Relaxed surfaces of OsAu8Mg7Y2Sn9 (Imm2)

Miller indices refer to the conventional cell with roughly a = 13.8 Å, b = 13.7 Å, c = 6.4 Å. A slab's termination, or an adsorbate's site, needn't be the most stable one. Unless it was free, the lattice is the bulk crystal's, which may come from another functional.

A (010) slab (16 Au, 14 Mg, 2 Os, 18 Sn and 4 Y atoms), relaxed in RPBE:
54
Lattice="6.6078 0 0 0 14.1302 0 0 0 26.9729" pbc="T T F"
Sn 5.028 4.753 7.484
Sn 5.028 9.377 7.484
Y 1.63 0 7.675
Sn 4.913 0 7.808
Au 3.413 2.45 7.772
Au 3.449 7.065 7.795
Au 3.413 11.68 7.772
Mg 1.863 4.724 7.967
Mg 1.863 9.406 7.967
Os 6.571 0 9.89
Au 6.524 4.725 9.948
Au 6.524 9.405 9.948
Sn 1.487 2.296 9.995
Sn 1.585 7.065 10.004
Sn 1.487 11.835 9.995
Mg 4.971 2.357 10.052
Mg 4.949 7.065 10.075
Mg 4.971 11.773 10.052
Sn 4.997 0 12.171
Y 1.644 0 12.274
Au 3.286 2.448 12.305
Mg 1.589 4.724 12.32
Sn 4.929 4.716 12.313
Au 3.183 7.065 12.307
Mg 1.589 9.406 12.32
Sn 4.929 9.414 12.313
Au 3.286 11.682 12.305
Au 6.487 0 14.665
Sn 1.625 2.349 14.66
Mg 4.893 2.341 14.652
Au 6.59 4.617 14.668
Y 4.948 7.065 14.699
Au 6.59 9.514 14.668
Sn 1.625 11.782 14.66
Mg 4.893 11.789 14.652
Sn 1.693 7.065 14.802
Mg 1.645 0 16.898
Mg 1.667 4.708 16.921
Mg 1.667 9.423 16.921
Sn 4.889 0 16.968
Au 3.22 2.34 17.025
Sn 4.791 4.77 16.978
Sn 4.791 9.361 16.978
Au 3.22 11.791 17.025
Os 3.267 7.065 17.083
Mg 5.167 2.341 19.006
Mg 5.167 11.789 19.006
Au 0.145 0 19.178
Au 0.109 4.615 19.201
Sn 1.609 7.065 19.165
Au 0.109 9.515 19.201
Y 4.934 7.065 19.298
Sn 1.724 2.312 19.489
Sn 1.724 11.818 19.489

A (010) slab with H added as an adsorbate (16 Au, 1 H, 14 Mg, 2 Os, 18 Sn and 4 Y atoms), relaxed in RPBE with the first 36 atoms held:
55
Lattice="6.6078 0 0 0 14.1302 0 0 0 26.9729" pbc="T T F"
Sn 5.028 4.753 6.234
Sn 5.028 9.377 6.234
Y 1.63 0 6.425
Au 3.413 2.45 6.522
Au 3.449 7.065 6.545
Au 3.413 11.68 6.522
Sn 4.913 0 6.558
Mg 1.863 4.724 6.717
Mg 1.863 9.406 6.717
Os 6.571 0 8.64
Sn 1.487 2.296 8.745
Au 6.524 4.725 8.698
Au 6.524 9.405 8.698
Sn 1.487 11.835 8.745
Mg 4.971 2.357 8.802
Sn 1.585 7.065 8.754
Mg 4.949 7.065 8.825
Mg 4.971 11.773 8.802
Sn 4.997 0 10.921
Y 1.644 0 11.024
Au 3.286 2.448 11.055
Mg 1.589 4.724 11.07
Sn 4.929 4.716 11.063
Au 3.183 7.065 11.057
Mg 1.589 9.406 11.07
Sn 4.929 9.414 11.063
Au 3.286 11.682 11.055
Au 6.487 0 13.415
Sn 1.625 2.349 13.41
Mg 4.893 2.341 13.402
Au 6.59 4.617 13.418
Y 4.948 7.065 13.449
Au 6.59 9.514 13.418
Sn 1.625 11.782 13.41
Mg 4.893 11.789 13.402
Sn 1.693 7.065 13.552
Mg 1.645 0 15.647
Sn 4.886 0 15.714
Mg 1.675 4.708 15.671
Sn 4.788 4.784 15.747
Sn 4.788 9.346 15.747
Mg 1.675 9.422 15.671
Au 3.214 2.346 15.773
Os 3.286 7.065 15.822
Au 3.214 11.785 15.773
Mg 5.173 2.345 17.74
Mg 5.173 11.786 17.74
Au 0.147 0 17.925
Sn 1.592 7.065 17.919
Au 0.099 4.62 17.964
Au 0.099 9.51 17.964
Y 4.825 7.065 18.13
Sn 1.718 2.32 18.238
Sn 1.718 11.811 18.238
H 2.957 7.065 19.328

A (010) slab with H added as an adsorbate (16 Au, 1 H, 14 Mg, 2 Os, 18 Sn and 4 Y atoms), relaxed in RPBE with the first 36 atoms held:
55
Lattice="6.6078 0 0 0 14.1302 0 0 0 26.9729" pbc="T T F"
Sn 5.028 4.753 6.234
Sn 5.028 9.377 6.234
Y 1.63 0 6.425
Au 3.413 2.45 6.522
Au 3.449 7.065 6.545
Au 3.413 11.68 6.522
Sn 4.913 0 6.558
Mg 1.863 4.724 6.717
Mg 1.863 9.406 6.717
Os 6.571 0 8.64
Sn 1.487 2.296 8.745
Au 6.524 4.725 8.698
Au 6.524 9.405 8.698
Sn 1.487 11.835 8.745
Mg 4.971 2.357 8.802
Sn 1.585 7.065 8.754
Mg 4.949 7.065 8.825
Mg 4.971 11.773 8.802
Sn 4.997 0 10.921
Y 1.644 0 11.024
Au 3.286 2.448 11.055
Mg 1.589 4.724 11.07
Sn 4.929 4.716 11.063
Au 3.183 7.065 11.057
Mg 1.589 9.406 11.07
Sn 4.929 9.414 11.063
Au 3.286 11.682 11.055
Au 6.487 0 13.415
Sn 1.625 2.349 13.41
Mg 4.893 2.341 13.402
Au 6.59 4.617 13.418
Y 4.948 7.065 13.449
Au 6.59 9.514 13.418
Sn 1.625 11.782 13.41
Mg 4.893 11.789 13.402
Sn 1.693 7.065 13.552
Mg 1.636 0.03 15.652
Sn 4.876 0.023 15.706
Mg 1.652 4.705 15.662
Sn 4.877 4.752 15.688
Mg 1.645 9.389 15.691
Sn 4.764 9.362 15.725
Au 3.224 2.366 15.783
Au 3.19 11.799 15.771
Os 3.234 7.009 15.904
H 3.137 5.807 17.06
Mg 5.236 2.434 17.7
Mg 5.117 11.871 17.752
Au 0.135 0.07 17.926
Au 0.029 9.603 17.922
Au 0.164 4.755 17.998
Y 4.907 7.134 18.121
Sn 1.578 7.264 18.135
Sn 1.718 2.379 18.234
Sn 1.677 11.864 18.223

A (010) slab with H added as an adsorbate (16 Au, 1 H, 14 Mg, 2 Os, 18 Sn and 4 Y atoms), relaxed in RPBE with the first 36 atoms held:
55
Lattice="6.6078 0 0 0 14.1302 0 0 0 26.9729" pbc="T T F"
Sn 5.028 4.753 6.234
Sn 5.028 9.377 6.234
Y 1.63 0 6.425
Au 3.413 2.45 6.522
Au 3.449 7.065 6.545
Au 3.413 11.68 6.522
Sn 4.913 0 6.558
Mg 1.863 4.724 6.717
Mg 1.863 9.406 6.717
Os 6.571 0 8.64
Sn 1.487 2.296 8.745
Au 6.524 4.725 8.698
Au 6.524 9.405 8.698
Sn 1.487 11.835 8.745
Mg 4.971 2.357 8.802
Sn 1.585 7.065 8.754
Mg 4.949 7.065 8.825
Mg 4.971 11.773 8.802
Sn 4.997 0 10.921
Y 1.644 0 11.024
Au 3.286 2.448 11.055
Mg 1.589 4.724 11.07
Sn 4.929 4.716 11.063
Au 3.183 7.065 11.057
Mg 1.589 9.406 11.07
Sn 4.929 9.414 11.063
Au 3.286 11.682 11.055
Au 6.487 0 13.415
Sn 1.625 2.349 13.41
Mg 4.893 2.341 13.402
Au 6.59 4.617 13.418
Y 4.948 7.065 13.449
Au 6.59 9.514 13.418
Sn 1.625 11.782 13.41
Mg 4.893 11.789 13.402
Sn 1.693 7.065 13.552
Mg 1.651 0.006 15.635
Sn 4.881 0.009 15.696
Sn 4.753 4.78 15.72
Sn 4.787 9.344 15.735
Mg 1.663 9.428 15.669
Au 3.202 2.365 15.76
Mg 1.544 4.703 15.807
Os 3.248 7.055 15.825
Au 3.209 11.792 15.772
Mg 5.112 2.336 17.743
Mg 5.182 11.793 17.716
Sn 1.546 7.065 17.847
Au 0.137 0.017 17.895
Au 0.108 9.523 17.963
Y 4.888 7.084 18.125
Sn 1.654 2.388 18.164
Au 6.567 4.578 18.186
Sn 1.702 11.832 18.226
H 5.416 5.264 19.343

A (010) slab with S added as an adsorbate (16 Au, 14 Mg, 2 Os, 1 S, 18 Sn and 4 Y atoms), relaxed in RPBE with the first 36 atoms held:
55
Lattice="6.6078 0 0 0 14.1302 0 0 0 26.9729" pbc="T T F"
Sn 5.028 4.753 6.234
Sn 5.028 9.377 6.234
Y 1.63 0 6.425
Au 3.413 2.45 6.522
Au 3.449 7.065 6.545
Au 3.413 11.68 6.522
Sn 4.913 0 6.558
Mg 1.863 4.724 6.717
Mg 1.863 9.406 6.717
Os 6.571 0 8.64
Sn 1.487 2.296 8.745
Au 6.524 4.725 8.698
Au 6.524 9.405 8.698
Sn 1.487 11.835 8.745
Mg 4.971 2.357 8.802
Sn 1.585 7.065 8.754
Mg 4.949 7.065 8.825
Mg 4.971 11.773 8.802
Sn 4.997 0 10.921
Y 1.644 0 11.024
Au 3.286 2.448 11.055
Mg 1.589 4.724 11.07
Sn 4.929 4.716 11.063
Au 3.183 7.065 11.057
Mg 1.589 9.406 11.07
Sn 4.929 9.414 11.063
Au 3.286 11.682 11.055
Au 6.487 0 13.415
Sn 1.625 2.349 13.41
Mg 4.893 2.341 13.402
Au 6.59 4.617 13.418
Y 4.948 7.065 13.449
Au 6.59 9.514 13.418
Sn 1.625 11.782 13.41
Mg 4.893 11.789 13.402
Sn 1.693 7.065 13.552
Mg 1.653 0 15.64
Mg 1.688 4.72 15.648
Mg 1.688 9.411 15.648
Sn 4.892 0 15.707
Au 3.22 2.352 15.773
Sn 4.793 4.804 15.753
Os 3.287 7.065 15.785
Sn 4.793 9.326 15.753
Au 3.22 11.778 15.773
Mg 5.163 2.335 17.753
Mg 5.163 11.795 17.753
Au 0.141 0 17.909
Au 0.137 4.581 17.92
Au 0.137 9.549 17.92
Sn 1.655 7.065 17.974
Sn 1.74 2.279 18.246
Y 4.877 7.065 18.231
Sn 1.74 11.851 18.246
S 3.079 7.065 20.025

A (010) slab with S added as an adsorbate (16 Au, 14 Mg, 2 Os, 1 S, 18 Sn and 4 Y atoms), relaxed in RPBE with the first 36 atoms held:
55
Lattice="6.6078 0 0 0 14.1302 0 0 0 26.9729" pbc="T T F"
Sn 5.028 4.753 6.234
Sn 5.028 9.377 6.234
Y 1.63 0 6.425
Au 3.413 2.45 6.522
Au 3.449 7.065 6.545
Au 3.413 11.68 6.522
Sn 4.913 0 6.558
Mg 1.863 4.724 6.717
Mg 1.863 9.406 6.717
Os 6.571 0 8.64
Sn 1.487 2.296 8.745
Au 6.524 4.725 8.698
Au 6.524 9.405 8.698
Sn 1.487 11.835 8.745
Mg 4.971 2.357 8.802
Sn 1.585 7.065 8.754
Mg 4.949 7.065 8.825
Mg 4.971 11.773 8.802
Sn 4.997 0 10.921
Y 1.644 0 11.024
Au 3.286 2.448 11.055
Mg 1.589 4.724 11.07
Sn 4.929 4.716 11.063
Au 3.183 7.065 11.057
Mg 1.589 9.406 11.07
Sn 4.929 9.414 11.063
Au 3.286 11.682 11.055
Au 6.487 0 13.415
Sn 1.625 2.349 13.41
Mg 4.893 2.341 13.402
Au 6.59 4.617 13.418
Y 4.948 7.065 13.449
Au 6.59 9.514 13.418
Sn 1.625 11.782 13.41
Mg 4.893 11.789 13.402
Sn 1.693 7.065 13.552
Mg 1.692 4.701 15.57
Mg 1.704 9.468 15.617
Mg 1.714 14.125 15.602
Sn 4.914 0.06 15.739
Sn 4.897 4.806 15.668
Au 3.275 2.388 15.778
Os 3.214 7.018 15.824
Au 3.269 11.788 15.756
Sn 4.777 9.212 15.913
Sn 1.338 7.263 17.728
Mg 5.139 11.887 17.767
Au 0.121 4.705 17.903
Au 0.143 9.723 17.905
Au 0.182 14.121 17.894
Mg 5.133 2.266 17.994
Sn 1.665 2.355 18.119
Sn 1.807 11.894 18.267
Y 3.54 5.158 18.37
S 3.569 2.919 19.809
